Relaxed surfaces of Zr4IrSi4 (C2/m)

Miller indices refer to the conventional cell with roughly a = 9.9 Å, b = 3.8 Å, c = 8.7 Å, beta = 109.4°. A slab's termination, or an adsorbate's site, needn't be the most stable one. Unless it was free, the lattice is the bulk crystal's, which may come from another functional.

A (001) slab (2 Ir, 8 Si and 8 Zr atoms), relaxed in r2SCAN with the first 7 atoms held:
18
Lattice="3.8002 0 0 -1.9001 4.9489 0 0 0 29.5381" pbc="T T F"
Si 1.9 0.775 11.936
Zr 1.9 3.528 11.924
Zr 0 1.421 13.833
Si 0 4.174 13.821
Zr 1.9 3.502 15.705
Si 1.9 0.65 15.758
Ir 0 1.417 16.981
Si 0 2.641 7.523
Zr 1.9 0.701 7.632
Ir 1.9 3.52 8.728
Si 0 4.276 10.005
Zr 0 1.446 10.087
Si 1.9 2.186 18.203
Zr 0 4.28 18.254
Si 1.9 3.602 20.139
Zr 0 1.413 20.164
Zr 0 4.255 21.876
Si 1.9 2.205 22.103

A (001) slab (2 Ir, 8 Si and 8 Zr atoms), relaxed in r2SCAN:
18
Lattice="3.8002 0 0 -1.9001 4.9489 0 0 0 29.525" pbc="T T F"
Si 0 1.477 7.417
Zr 1.9 3.502 7.652
Zr 1.9 0.654 9.353
Si 0 2.717 9.439
Ir 1.9 3.528 10.658
Zr 0 1.444 11.935
Si 0 4.29 11.877
Si 1.9 0.769 13.819
Zr 1.9 3.523 13.814
Zr 0 1.426 15.711
Si 0 4.18 15.706
Si 1.9 0.659 17.648
Zr 1.9 3.505 17.59
Ir 0 1.421 18.867
Si 1.9 2.232 20.086
Zr 0 4.295 20.172
Zr 0 1.447 21.873
Si 1.9 3.472 22.108

A (112) slab (5 Ir, 20 Si and 20 Zr atoms), relaxed in r2SCAN:
45
Lattice="5.3011 0 0 -0.0793 11.5371 0 0 0 26.2868" pbc="T T F"
Si 2.606 8.499 7.486
Si 3.996 3.378 7.605
Zr 3.873 6.059 7.934
Zr 5.271 0.906 8.073
Ir 2.686 10.734 8.228
Si 1.182 6.742 8.339
Zr 5.155 9.167 8.335
Si 2.633 1.589 8.455
Zr 1.242 3.993 8.465
Si 1.132 10.921 10.015
Si 2.572 5.785 10.249
Zr 2.537 8.506 10.348
Zr 3.902 3.359 10.435
Ir 1.266 1.712 10.558
Zr 3.827 0.113 10.777
Zr 5.17 6.45 10.925
Si 5.089 9.216 11.048
Si 1.276 4.021 11.22
Si 5.181 1.901 12.508
Si 1.243 8.252 12.754
Zr 1.197 11.011 12.806
Zr 2.56 5.832 12.992
Ir 5.194 4.208 13.143
Zr 2.526 2.584 13.295
Si 3.843 0.164 13.533
Zr 3.809 8.942 13.481
Si 5.206 6.515 13.778
Si 3.81 4.395 15.067
Si 5.218 10.737 15.239
Zr 5.217 1.966 15.362
Zr 1.258 8.303 15.51
Ir 3.82 6.704 15.729
Zr 1.184 5.057 15.852
Zr 2.47 11.447 15.938
Si 2.514 2.63 16.038
Si 3.875 9.032 16.271
Zr 3.844 4.423 17.822
Si 2.453 6.827 17.832
Si 3.904 1.674 17.948
Zr 5.152 10.786 17.952
Ir 2.32 9.219 18.059
Zr 5.116 7.51 18.214
Zr 1.213 2.356 18.352
Si 1.089 5.038 18.682
Si 2.401 11.453 18.801

A (20-1) slab (3 Ir, 12 Si and 12 Zr atoms), relaxed in r2SCAN:
27
Lattice="3.8002 0 0 1.9001 8.4732 0 0 0 28.3464" pbc="T T F"
Si 3.8 2.393 7.507
Zr 1.9 4.207 7.834
Si 1.9 7.177 8.42
Zr 1.9 0.701 8.526
Ir 3.8 6.086 9.309
Zr 3.8 3.034 10.189
Si 1.9 5.104 10.437
Zr 1.9 7.852 11.115
Si 1.9 1.349 11.243
Si 1.9 3.571 12.302
Zr 3.8 5.578 12.451
Si 3.8 8.322 13.132
Zr 3.8 1.904 13.401
Ir 1.9 7.326 14.173
Zr 1.9 4.275 14.945
Si 3.8 6.33 15.215
Zr 1.9 0.6 15.895
Si 3.8 2.608 16.045
Si 3.8 4.829 17.104
Zr 1.9 6.8 17.231
Si 3.8 1.074 17.91
Zr 1.9 3.145 18.158
Ir 1.9 0.093 19.038
Zr 3.8 5.478 19.821
Si 1.9 7.475 19.927
Zr 3.8 1.972 20.513
Si 1.9 3.786 20.84

A (11-2) slab (8 Ir, 32 Si and 32 Zr atoms), relaxed in r2SCAN:
72
Lattice="10.2122 0 0 -0.0705 10.602 0 0 0 26.4016" pbc="T T F"
Ir 7.197 1.283 7.801
Si 5.222 2.827 7.845
Si 5.07 8.187 7.889
Si 0.02 3.916 8.526
Si -0.04 9.197 8.529
Zr 2.574 2.652 8.587
Zr 2.49 7.956 8.565
Zr 4.704 0.151 8.821
Zr 4.621 5.396 8.836
Si 1.918 0.037 9.085
Zr 7.524 3.853 9.143
Si 1.894 5.327 9.057
Zr 7.462 9.283 9.106
Zr 9.657 1.343 9.359
Zr 9.724 6.647 9.442
Si 7.016 6.556 9.691
Si 6.937 1.269 10.031
Ir 5.08 7.871 10.34
Ir 5.068 2.68 10.368
Si 3.164 4.092 10.824
Si 3.19 9.352 10.795
Zr 0.421 3.988 11.307
Zr 0.404 9.271 11.296
Si 8.19 5.261 11.43
Si 8.157 10.514 11.464
Zr 2.574 1.377 11.578
Zr 2.52 6.683 11.591
Zr 5.484 5.28 11.937
Zr 5.429 10.568 11.972
Si 10.069 1.401 12.095
Si 10.031 6.714 12.123
Zr 7.633 2.682 12.236
Zr 7.575 7.95 12.215
Si 4.85 2.615 12.747
Si 4.81 7.909 12.71
Ir 2.968 3.999 13.218
Ir 2.932 9.299 13.183
Si 1.12 0.081 13.654
Si 1.089 5.389 13.691
Zr 8.549 0.014 14.165
Zr 8.536 5.348 14.187
Si 6.113 1.295 14.306
Si 6.08 6.584 14.278
Zr 0.47 2.73 14.43
Zr 0.415 8.018 14.464
Zr 3.395 1.319 14.824
Zr 3.379 6.615 14.81
Si 7.955 2.784 14.937
Si 7.922 8.037 14.972
Zr 5.496 4.027 15.105
Zr 5.479 9.31 15.094
Si 2.709 3.946 15.607
Si 2.736 9.206 15.577
Ir 0.902 0.016 16.034
Ir 0.819 5.427 16.062
Si 9.245 1.427 16.37
Si 9.096 6.742 16.71
Zr 6.525 1.353 17.043
Zr 6.387 6.651 16.959
Si 4.051 2.659 17.317
Zr 8.649 4.015 17.295
Si 4.005 7.971 17.345
Zr 8.587 9.445 17.258
Zr 1.266 2.545 17.581
Zr 1.279 7.902 17.566
Zr 3.396 0.044 17.814
Zr 3.41 5.342 17.837
Si 5.939 4.101 17.872
Si 5.88 9.382 17.875
Si 0.83 5.111 18.512
Ir 8.985 1.414 18.601
Si 0.677 10.471 18.557

A (31-1) slab (5 Ir, 20 Si and 20 Zr atoms), relaxed in r2SCAN:
45
Lattice="7.5488 0 0 -2.8219 8.2124 0 0 0 26.1836" pbc="T T F"
Si 2.75 0.77 7.511
Si 0.034 5.111 7.476
Zr 2.767 5.19 8.018
Zr 5.548 0.825 8.072
Ir 5.723 3.847 8.245
Zr -1.977 7.059 8.321
Zr 0.806 2.641 8.436
Si 3.637 2.681 8.566
Si 0.888 7.069 8.589
Si 4.691 5.101 9.999
Si -0.155 0.69 10.052
Zr -0.086 5.16 10.378
Zr 2.739 0.681 10.466
Ir 2.749 3.822 10.56
Zr 2.715 7.001 10.717
Zr 5.504 2.554 10.858
Si 0.793 2.588 11.212
Si -1.962 7.001 11.16
Si 1.821 4.972 12.462
Si 4.543 0.592 12.55
Zr 4.626 5.02 12.803
Zr -0.135 0.593 12.974
Ir -0.131 3.732 13.092
Zr -0.128 6.872 13.21
Zr 2.66 2.445 13.381
Si 2.743 6.873 13.633
Si 5.466 2.493 13.721
Si 1.699 0.464 15.023
Si -1.056 4.877 14.971
Zr 1.782 4.911 15.325
Zr 4.571 0.464 15.467
Ir 4.537 3.643 15.623
Zr 4.547 6.784 15.718
Zr -0.177 2.305 15.806
Si -0.107 6.775 16.131
Si 2.595 2.364 16.185
Si 6.399 0.396 17.595
Si 3.65 4.784 17.618
Zr -1.069 4.824 17.748
Zr 1.714 0.406 17.863
Ir 1.564 3.618 17.938
Zr 1.738 6.64 18.112
Zr 4.52 2.275 18.165
Si -0.297 2.354 18.707
Si 4.536 6.695 18.673

A (111) slab (8 Ir, 32 Si and 32 Zr atoms), relaxed in r2SCAN:
72
Lattice="5.3011 0 0 2.5655 18.7768 0 0 0 27.4018" pbc="T T F"
Zr 3.937 16.645 7.944
Ir 6.861 15 7.958
Si 0.088 0.349 8.138
Zr 2.743 7.352 8.088
Si 1.397 9.747 8.16
Si 5.417 7.759 8.493
Si 6.577 17.243 8.466
Zr 2.608 0.68 9.149
Zr 3.937 10.066 9.132
Zr 6.509 12.25 9.087
Zr 5.186 2.784 9.207
Si 3.823 5.156 9.289
Si 5.032 14.562 9.297
Si 2.458 3.295 9.839
Si 3.783 12.659 9.834
Zr 1.117 5.73 10.308
Zr 2.399 15.132 10.375
Ir 3.964 7.275 10.51
Ir 5.172 16.661 10.519
Zr 1.268 8.941 10.87
Zr 2.52 18.324 10.887
Si 5.241 11.315 11.322
Si 3.912 1.917 11.367
Si 3.937 9.334 11.785
Si 5.191 18.711 11.808
Zr 3.883 4.548 12.103
Zr 5.171 13.937 12.114
Zr 1.206 2.362 12.215
Zr 2.524 11.765 12.18
Si 2.537 6.957 12.435
Si 3.8 16.362 12.481
Si 1.174 5.004 12.99
Si 2.44 14.394 13.026
Zr 5.181 7.402 13.41
Zr 6.45 16.786 13.42
Ir 2.543 8.999 13.682
Ir 3.814 18.399 13.72
Zr 3.912 1.219 13.991
Zr 5.208 10.613 13.981
Si 2.617 3.618 14.412
Si 3.917 13.005 14.376
Si 2.558 11.037 14.921
Si 1.255 1.665 14.967
Zr 2.585 6.259 15.187
Zr 3.834 15.633 15.222
Zr 5.21 4.073 15.299
Zr 6.487 13.461 15.288
Si 6.467 8.687 15.594
Si 7.722 18.064 15.617
Si 5.181 6.705 16.035
Si 6.417 16.083 16.08
Zr 3.837 9.075 16.515
Zr 5.089 18.458 16.532
Ir 5.128 1.347 16.892
Ir 6.487 10.737 16.883
Zr 3.958 12.266 17.027
Zr 2.675 2.892 17.094
Si 1.334 5.326 17.562
Si 2.574 14.74 17.568
Si 5.27 3.466 18.113
Si 6.627 12.836 18.105
Zr 3.907 5.838 18.195
Zr 1.183 7.941 18.253
Zr 5.149 15.148 18.315
Zr 2.42 17.333 18.27
Si 3.676 0.863 18.909
Si 5.082 10.155 18.936
Si 4.961 17.652 19.242
Zr 1.048 1.269 19.314
Si 3.703 8.273 19.264
Ir 4.798 12.398 19.444
Zr 2.42 10.754 19.458
